Relaxed surfaces of Zr2RhRu (Fm-3m)

Miller indices refer to the conventional cell with roughly a = 6.5 Å. A slab's termination, or an adsorbate's site, needn't be the most stable one. Unless it was free, the lattice is the bulk crystal's, which may come from another functional.

A (110) slab (7 Rh, 7 Ru and 14 Zr atoms), relaxed in r2SCAN:
28
Lattice="4.6235 0 0 0 6.5386 0 0 0 28.8704" pbc="T T F"
Zr 2.312 1.649 7.422
Zr 2.312 4.889 7.422
Rh 0 0 7.693
Ru 0 3.269 7.719
Ru 2.312 0 9.796
Zr 0 1.639 9.775
Rh 2.312 3.269 9.797
Zr 0 4.899 9.775
Rh 0 0 12.132
Zr 2.312 1.636 12.119
Ru 0 3.269 12.148
Zr 2.312 4.902 12.119
Ru 2.312 0 14.435
Zr 0 1.636 14.435
Rh 2.312 3.269 14.435
Zr 0 4.903 14.435
Rh 0 0 16.738
Ru 0 3.269 16.723
Zr 2.312 1.636 16.752
Zr 2.312 4.902 16.752
Ru 2.312 0 19.075
Zr 0 1.639 19.096
Rh 2.312 3.269 19.073
Zr 0 4.899 19.096
Rh 0 0 21.178
Ru 0 3.269 21.152
Zr 2.312 1.649 21.449
Zr 2.312 4.889 21.449

A (211) slab (8 Rh, 8 Ru and 16 Zr atoms), relaxed in r2SCAN:
32
Lattice="4.6235 0 0 0 11.3251 0 0 0 24.3427" pbc="T T F"
Zr 2.312 2.835 7.575
Zr 2.312 8.45 7.603
Ru 2.312 5.535 7.795
Rh 2.312 11.231 7.776
Zr 0 4.811 8.705
Zr 0 10.483 8.695
Ru 0 2.036 8.922
Rh 0 7.739 8.889
Zr 2.312 0.936 10.151
Rh 2.312 3.742 10.186
Zr 2.312 6.565 10.156
Ru 2.312 9.392 10.162
Zr 0 2.857 11.462
Ru 0 5.663 11.519
Zr 0 8.504 11.473
Rh 0 11.284 11.457
Ru 2.312 1.887 12.823
Zr 2.312 4.693 12.881
Rh 2.312 7.591 12.886
Zr 2.312 10.372 12.869
Zr 0 0.985 14.187
Rh 0 3.808 14.157
Zr 0 6.614 14.192
Ru 0 9.483 14.181
Ru 2.312 5.515 15.421
Rh 2.312 11.137 15.454
Zr 2.312 2.739 15.637
Zr 2.312 8.393 15.648
Ru 0 2.015 16.548
Rh 0 7.645 16.567
Zr 0 10.426 16.74
Zr 0 4.715 16.768

A (531) slab (10 Rh, 10 Ru and 20 Zr atoms), relaxed in r2SCAN with the first 16 atoms held:
40
Lattice="8.0081 0 0 -1.3347 7.8961 0 0 0 25.7759" pbc="T T F"
Ru 1.335 6.994 10.816
Zr 1.335 1.579 11.092
Rh 0 4.061 11.368
Zr 6.673 6.542 11.645
Ru 6.673 1.128 11.921
Zr 5.339 3.61 12.197
Rh 4.004 6.091 12.473
Zr 4.004 0.677 12.75
Ru 2.669 3.158 13.026
Zr 1.335 5.64 13.302
Rh 1.335 0.226 13.579
Zr 0 2.707 13.855
Ru 6.673 5.189 14.131
Zr 5.339 7.67 14.408
Rh 5.339 2.256 14.684
Zr 4.004 4.738 14.96
Ru 5.02 1.133 7.795
Zr 3.983 3.464 7.863
Zr 2.58 0.507 8.286
Rh 2.409 5.911 8.32
Ru 1.439 2.964 8.84
Zr -0.083 5.364 8.813
Zr 6.736 2.408 9.28
Rh -1.247 7.819 9.348
Ru 5.357 4.818 9.813
Zr 4.051 7.387 9.805
Rh 4.026 1.992 10.309
Zr 2.663 4.518 10.539
Ru 2.664 7.197 15.198
Zr 2.683 1.798 15.467
Rh 1.233 4.383 15.889
Ru -0.005 1.523 16.254
Zr -0.067 6.836 16.273
Zr 6.581 3.922 16.702
Rh 5.253 6.376 16.693
Zr 5.444 0.97 17.241
Ru 3.846 3.388 17.226
Rh 2.931 0.4 17.69
Zr 2.789 5.878 17.683
Zr 1.467 2.675 18.139

A (531) slab (20 Rh, 20 Ru and 40 Zr atoms), relaxed in r2SCAN with the first 30 atoms held:
80
Lattice="8.0081 0 0 2.6694 15.7921 0 0 0 26.0522" pbc="T T F"
Ru 1.335 1.128 11.092
Ru 2.669 9.024 11.092
Zr 4.004 2.03 11.368
Zr 5.339 9.926 11.368
Rh 6.673 2.933 11.645
Rh 8.008 10.829 11.645
Zr 1.335 3.835 11.921
Zr 2.669 11.731 11.921
Ru 4.004 4.738 12.197
Ru 5.339 12.634 12.197
Zr 6.673 5.64 12.473
Zr 8.008 13.536 12.473
Rh 1.335 6.542 12.75
Rh 2.669 14.439 12.75
Zr 4.004 7.445 13.026
Zr 5.339 15.341 13.026
Ru 5.339 0.451 13.302
Ru 6.673 8.347 13.302
Zr 8.008 1.354 13.579
Zr 9.343 9.25 13.579
Rh 2.669 2.256 13.855
Rh 4.004 10.152 13.855
Zr 5.339 3.158 14.131
Zr 6.673 11.054 14.131
Ru 8.008 4.061 14.408
Ru 9.343 11.957 14.408
Zr 2.669 4.963 14.684
Zr 4.004 12.859 14.684
Rh 5.339 5.866 14.96
Rh 6.673 13.762 14.96
Zr 2.946 13.236 7.644
Ru 4.275 6.366 8.083
Zr 6.738 6.992 8.138
Ru 5.401 14.22 8.098
Zr 7.993 14.995 8.087
Zr 2.657 0.982 8.539
Rh 10.655 15.735 8.539
Rh 1.418 8.063 8.598
Zr 4.055 8.881 8.566
Ru 5.323 1.697 9.11
Zr 7.941 2.739 9.078
Ru 6.652 9.573 9.116
Zr 9.244 10.593 9.11
Rh 3.836 11.532 9.514
Zr 6.592 12.347 9.492
Rh 2.545 3.507 9.615
Zr 5.255 4.449 9.553
Ru 9.314 13.29 9.926
Ru 7.862 5.382 10.078
Zr 2.613 6.257 10.098
Zr 4.055 14.25 10.298
Rh 5.296 7.194 10.593
Rh 6.708 15.078 10.591
Zr 6.669 0.229 10.816
Zr 8.005 8.095 10.822
Zr 8.002 6.782 15.234
Zr 9.321 14.667 15.23
Ru 2.639 7.68 15.475
Ru 4.029 15.577 15.483
Zr 5.325 8.551 15.741
Zr 4.104 0.74 15.948
Rh 6.865 1.615 16.006
Rh 8.116 9.519 16.152
Ru 4.115 3.501 16.432
Zr 1.441 2.561 16.482
Zr 2.755 10.43 16.546
Ru 5.49 11.221 16.52
Zr 6.702 4.271 16.968
Rh 1.336 5.267 16.96
Zr 8.098 12.197 16.971
Rh 2.727 13.197 16.963
Ru 7.935 14.716 17.426
Zr 4.025 5.978 17.497
Ru 6.688 7.118 17.49
Zr 5.354 13.865 17.479
Zr 10.605 15.754 17.891
Rh 2.413 0.634 17.994
Zr 9.319 7.786 17.966
Rh 3.892 8.552 17.972
Zr 6.35 9.567 18.435

A (531) slab (20 Rh, 20 Ru and 40 Zr atoms), relaxed in r2SCAN:
80
Lattice="8.0081 0 0 2.6694 15.7921 0 0 0 26.0522" pbc="T T F"
Rh 0.305 0.283 7.76
Zr 2.792 0.962 7.893
Zr 4.292 8.916 7.931
Zr 8.041 2.838 8.317
Ru 5.446 2.078 8.383
Ru 6.754 9.954 8.397
Zr 9.343 10.715 8.357
Rh 2.697 3.529 8.829
Zr 5.337 4.61 8.8
Rh 3.995 11.399 8.827
Zr 6.671 12.507 8.798
Zr 2.563 6.261 9.334
Zr 3.905 14.138 9.278
Ru 7.985 5.342 9.383
Ru 9.291 13.182 9.362
Zr 7.94 8.061 9.742
Zr 6.575 0.172 9.777
Rh 5.171 7.243 9.773
Rh 6.503 15.132 9.778
Ru 2.655 8.978 10.184
Ru 1.334 1.132 10.272
Zr 4.063 2.072 10.577
Zr 5.423 9.975 10.609
Rh 6.695 2.924 10.872
Rh 8.057 10.815 10.874
Zr 1.334 3.835 11.105
Zr 2.68 11.719 11.116
Ru 4.028 4.77 11.369
Ru 5.371 12.653 11.387
Zr 6.684 5.656 11.622
Zr 8.012 13.534 11.633
Rh 1.377 6.57 11.914
Rh 2.696 14.459 11.884
Zr 3.995 7.432 12.164
Zr 5.319 15.32 12.158
Ru 5.338 0.445 12.476
Ru 6.69 8.344 12.472
Zr 7.967 1.317 12.667
Zr 9.317 9.206 12.675
Rh 2.662 2.251 13.012
Rh 4.011 10.157 13.04
Zr 5.365 3.203 13.378
Zr 6.714 11.091 13.385
Ru 7.991 4.064 13.58
Ru 9.343 11.963 13.576
Zr 2.679 4.976 13.889
Zr 4.024 12.88 13.895
Rh 5.296 5.838 14.138
Rh 6.646 13.741 14.168
Zr 7.997 6.752 14.431
Zr 9.339 14.666 14.42
Ru 2.646 7.638 14.683
Ru 3.972 15.547 14.665
Zr 3.993 0.689 14.936
Zr 5.339 8.573 14.947
Rh 6.624 1.593 15.178
Rh 7.986 9.484 15.18
Zr 1.25 2.433 15.444
Zr 2.611 10.336 15.475
Ru 5.34 11.276 15.78
Ru 4.018 3.43 15.868
Zr 6.742 4.347 16.31
Rh 1.502 5.165 16.28
Zr 8.107 12.236 16.275
Rh 2.84 13.068 16.274
Zr 4.111 6.147 16.719
Ru 6.697 7.066 16.669
Ru 8.059 15.019 16.691
Zr 5.438 14.062 16.775
Rh 2.678 1.009 17.225
Rh 3.976 8.88 17.223
Zr 1.336 7.798 17.252
Zr 2.672 15.693 17.254
Zr 5.338 1.693 17.695
Ru 7.927 2.454 17.655
Zr 6.641 9.57 17.736
Ru 9.236 10.33 17.67
Zr 2.381 3.492 18.121
Zr 3.882 11.446 18.159
Rh 6.369 12.125 18.293

A (210) slab (14 Rh, 14 Ru and 28 Zr atoms), relaxed in r2SCAN:
56
Lattice="6.5386 0 0 0 14.6207 0 0 0 25.2345" pbc="T T F"
Ru 3.269 4.063 7.833
Rh 3.269 11.365 7.784
Zr 1.692 2.07 8.259
Zr 4.846 2.07 8.259
Zr 1.67 9.314 8.287
Zr 4.869 9.314 8.287
Rh 0 0.053 9.175
Ru 3.269 0.139 9.175
Ru 0 7.425 9.208
Rh 3.269 7.403 9.178
Zr 1.621 5.161 9.54
Zr 4.918 5.161 9.54
Zr 1.631 12.484 9.528
Zr 4.907 12.484 9.528
Rh 0 10.345 10.307
Ru 0 2.961 10.382
Rh 3.269 2.962 10.492
Ru 3.269 10.218 10.452
Zr 1.634 0.745 11.173
Zr 4.904 0.745 11.173
Zr 1.625 8.05 11.216
Zr 4.914 8.05 11.216
Rh 3.269 13.053 11.785
Rh 0 5.783 11.878
Ru 3.269 5.806 11.861
Ru 0 13.12 11.861
Zr 1.63 3.655 12.617
Zr 4.908 3.655 12.617
Zr 1.629 10.965 12.617
Zr 4.909 10.965 12.617
Rh 0 1.528 13.356
Ru 3.269 1.504 13.374
Ru 0 8.811 13.374
Rh 3.269 8.878 13.45
Zr 1.625 13.881 14.018
Zr 4.914 13.881 14.018
Zr 1.634 6.565 14.061
Zr 4.904 6.565 14.061
Rh 3.269 4.348 14.742
Ru 3.269 11.713 14.782
Ru 0 4.35 14.853
Rh 0 11.586 14.927
Zr 1.621 2.15 15.695
Zr 4.918 2.15 15.695
Zr 1.631 9.447 15.707
Zr 4.907 9.447 15.707
Ru 0 14.506 16.027
Ru 3.269 7.172 16.059
Rh 0 7.258 16.059
Rh 3.269 14.528 16.057
Zr 1.67 12.617 16.948
Zr 4.869 12.617 16.948
Zr 1.692 5.24 16.975
Zr 4.846 5.24 16.975
Ru 3.269 3.247 17.401
Rh 3.269 10.566 17.451
